Relaxed point defects in PbCdTl2Rb4Hg8S16 (F222)

Each is one defect in a periodic cell, named by the atoms that it adds and removes. Nearby atoms may have rearranged, and its site needn't be the most stable one. Unless it was free, the lattice is the bulk crystal's, which may come from another functional.

One interstitial Ag atom (AgCd2Hg16Pb2Rb8S32Tl4, net moment 1 μB), relaxed in r2SCAN+rVV10 with the lattice free:
65
Lattice="7.8838 0.0017 8.5482 -7.8972 -0.0251 8.5588 -0.0346 -13.5639 17.1229" pbc="T T T"
Rb -0.025 -0.059 4.318
S 2.525 -1.84 5.763
Hg -3.91 -0.065 5.905
Hg -0.011 -3.356 6.907
S -1.534 -1.58 6.968
Pb 7.842 -0.005 8.541
Rb 3.899 -3.392 8.567
Cd -0.311 -0.113 8.552
S -6.538 -1.546 10.017
S 1.395 -1.456 9.967
S -1.465 -5.178 10.139
Hg -0.003 -3.329 10.145
S 2.526 -4.958 11.333
S -2.577 -1.855 11.265
S 5.379 -1.958 11.35
Hg 3.911 -0.139 11.364
Rb 0.006 -6.745 12.834
Tl -3.969 -3.363 12.797
Rb -0.095 -0.068 12.756
Tl 3.925 -3.455 12.864
S 2.462 -8.723 14.31
S 5.327 -4.998 14.334
S -2.483 -4.826 14.272
S 2.48 -1.879 14.285
Hg 3.794 -6.78 14.446
Hg -3.871 -6.727 14.381
Hg -0.046 -10.145 15.494
S -1.379 -8.234 15.495
S -6.422 -5.202 15.502
Hg 0.025 -3.437 15.512
S 1.453 -5.276 15.615
S -1.444 -1.549 15.628
Rb -3.772 -9.835 16.971
Pb -7.904 -6.779 17.089
Cd 0.01 -6.791 17.079
Rb 3.926 -3.423 17.063
Rb 3.888 -10.137 17.152
S -1.489 -5.324 18.535
S -1.467 -12.024 18.567
S 1.426 -8.29 18.577
Hg 0.04 -10.161 18.668
S -6.496 -8.434 18.681
Hg -0.082 -3.467 18.654
Hg -3.866 -6.788 19.812
Hg 3.813 -6.74 19.758
S -2.477 -8.704 19.88
S 5.303 -8.567 19.88
S 2.434 -4.833 19.87
S 2.419 -11.667 19.979
Rb -0.015 -6.767 21.31
Tl 3.904 -10.104 21.371
Tl -3.78 -10.112 21.511
Hg 3.863 -13.493 22.949
S 5.327 -11.651 22.852
S 2.513 -8.55 22.856
S -2.515 -11.75 22.978
S -1.479 -8.402 24.043
Hg 0.003 -10.22 24.067
S -6.546 -12.103 24.211
S 1.374 -12.139 24.189
Ag 1.957 -12.054 26.502
S -1.607 -12.052 27.163
Hg -0.229 -10.155 27.284
Hg -3.975 -13.501 28.364
S 2.493 -11.804 28.801
